Relaxed structures from a DFT study of interstitial H in amorphous In-Ga oxide (In:Ga = 1:1)

They can include metastable forms and reference structures, such as a clean host or a free molecule. Learned potentials proposed many of the starting structures, and made any amorphous part.

A periodic cell (Ga36HIn36O108, charge -1), relaxed in HSE06:
181
Lattice="13.3057 0 0 0 13.3057 0 0 0 13.3057" pbc="T T T"
In 10.976 12.887 0.027
O 2.398 2.649 0.055
In 8.748 6.19 0.103
O 11.571 10.831 0.118
O 10.236 7.678 0.337
O 2.222 5.863 0.449
O 5.254 2.636 0.522
In 0.513 1.611 0.573
O 8.03 4.154 0.72
In 5.99 8.275 0.738
O 6.677 6.248 0.836
Ga 11.812 4.082 0.854
O 5.979 10.378 0.881
Ga 9.148 2.74 1.087
In 2.896 7.625 1.075
O 12.595 5.666 1.293
Ga 2.235 11.034 1.267
Ga 7.855 13.276 1.334
Ga 3.618 2.799 1.447
O 9.431 12.421 1.441
O 12.066 0.569 1.477
O 1.83 9.262 1.569
In 12.912 9.636 1.558
O 0.001 3.214 1.941
O 9.352 9.598 1.864
O 7.995 1.668 1.985
O 10.528 3.511 1.988
In 1.181 5.016 1.963
O 0.565 11.379 2.068
O 4.592 7.828 2.289
O 3.486 11.918 2.309
O 1.239 0.754 2.362
O 9.229 6.249 2.405
Ga 9.946 7.964 2.526
O 6.508 12.927 2.511
O 4.044 1.411 2.591
O 2.879 3.973 2.633
In 7.186 5.249 2.624
O 11.835 8.216 2.669
Ga 9.739 11.163 2.747
Ga 12.812 12.715 2.679
In 6.077 1.799 2.838
In 5.472 11.128 2.867
O 5.608 3.883 3.04
Ga 2.81 0.155 3.144
O 11.456 11.41 3.341
O 1.079 6.623 3.351
O 6.355 9.298 3.624
In 13.152 2.099 3.722
H 3.572 9.985 3.673
O 8.292 3.853 3.752
In 10.19 4.628 3.822
Ga 12.679 7.132 3.907
Ga 4.087 4.342 3.983
Ga 5.2 7.735 4.027
O 8.418 11.266 4.033
O 6.631 6.563 4.233
O 12.695 0.172 4.348
O 11.98 5.484 4.258
O 9.402 8.438 4.327
O 3.814 6.111 4.44
Ga 7.882 9.537 4.597
O 6.812 1.515 4.778
O 11.456 2.918 4.788
O 2.453 0.24 4.914
Ga 2.146 6.708 4.874
O 5.682 11.993 4.894
O 1.022 3.2 4.997
In 7.582 12.927 4.984
Ga 3.14 9.626 5.134
Ga 11.521 12.058 5.174
Ga 7.656 3.057 5.278
O 1.743 8.467 5.327
O 10.08 13.265 5.419
O 3.989 3.271 5.47
O 12.286 8.018 5.499
O 9.116 5.596 5.641
O 4.52 8.426 5.634
Ga 10.605 1.659 5.831
Ga 7.324 5.974 5.818
Ga 10.6 8.688 5.76
In 12.98 4.502 5.898
O 10.54 10.508 5.867
In 2.433 2.039 6.116
O 6.592 4.288 6.135
O 1.08 6.063 6.226
O 9.044 2.555 6.326
O 2.993 10.989 6.308
O 7.784 9.674 6.41
O 12.8 11.758 6.47
In 4.627 12.201 6.592
In 1.454 12.472 6.6
In 0.488 8.006 7.082
O 7.806 12.776 7.071
O 0.844 1.134 7.159
In 4.825 4.058 7.222
O 11.548 5.286 7.247
In 9.196 11.248 7.222
Ga 9.863 5.943 7.259
O 9.857 7.804 7.271
O 3.318 0.29 7.362
O 6.932 6.858 7.384
O 11.281 2.006 7.566
In 4.247 7.735 7.588
O 3.759 5.768 7.682
O 0.324 3.888 7.969
Ga 7.535 8.653 7.955
O 3.151 3.044 8.129
O 2.368 8.555 8.09
Ga 13.033 2.12 8.171
O 12.334 9.177 8.222
Ga 12.49 11.081 8.261
In 9.496 2.78 8.354
O 5.662 8.968 8.428
O 1.084 11.289 8.379
O 5.611 11.832 8.399
O 9.05 4.875 8.621
O 10.764 11.755 8.571
In 2.129 4.893 8.708
Ga 6.948 13.213 8.678
O 8.783 9.973 8.842
Ga 12.331 5.437 8.894
O 0.562 6.478 8.886
O 5.497 1.123 8.952
O 7.921 1.685 9.035
O 5.987 4.159 9.005
In 3.414 1.2 9.223
In 10.459 8.497 9.21
Ga 1.968 9.95 9.214
In 7.188 5.814 9.389
Ga 5.231 10.419 9.465
O 8.129 7.718 9.623
Ga 6.391 2.54 9.665
O 12.998 1.377 9.842
O 10.99 6.531 9.757
O 3.484 10.606 10.096
O 12.08 4.132 10.191
O 7.809 12.669 10.222
In 9.623 11.451 10.336
O 2.832 6.514 10.362
O 12.826 11.63 10.371
O 9.867 2.736 10.473
Ga 1.176 7.251 10.52
O 2.254 13.227 10.502
O 5.785 6.922 10.589
O 0.994 9.057 10.55
O 1.768 3.923 10.707
Ga 0.413 13.177 10.672
In 10.026 4.876 10.758
O 6.214 9.959 10.936
O 4.065 2.124 11.029
Ga 6.992 8.281 10.995
O 10.732 9.56 11.004
In 8.567 1.077 11.328
In 11.563 1.86 11.311
O 10.414 13.234 11.315
Ga 0.148 4.375 11.41
O 8.014 5.296 11.434
O 6.834 2.452 11.475
Ga 4.234 6.562 11.524
Ga 3.161 11.884 11.462
O 0.108 6.195 11.614
In 12.725 10.072 11.655
Ga 3.152 3.493 11.845
O 4.832 12.49 11.92
O 4.505 4.775 12.058
O 8.682 11.087 12.21
O 13.02 0.494 12.303
In 5.35 1.13 12.374
In 6.629 11.365 12.418
O 12.691 3.222 12.671
In 6.43 4.254 12.704
O 7.733 8.256 12.678
O 10.64 5.147 12.762
O 4.293 7.865 12.809
O 2.069 11.418 12.804
O 7.179 0.104 12.924
O 9.843 1.717 13.029
In 12.042 6.853 13.041
In 9.683 9.567 13.041
O 13.057 8.617 13.071
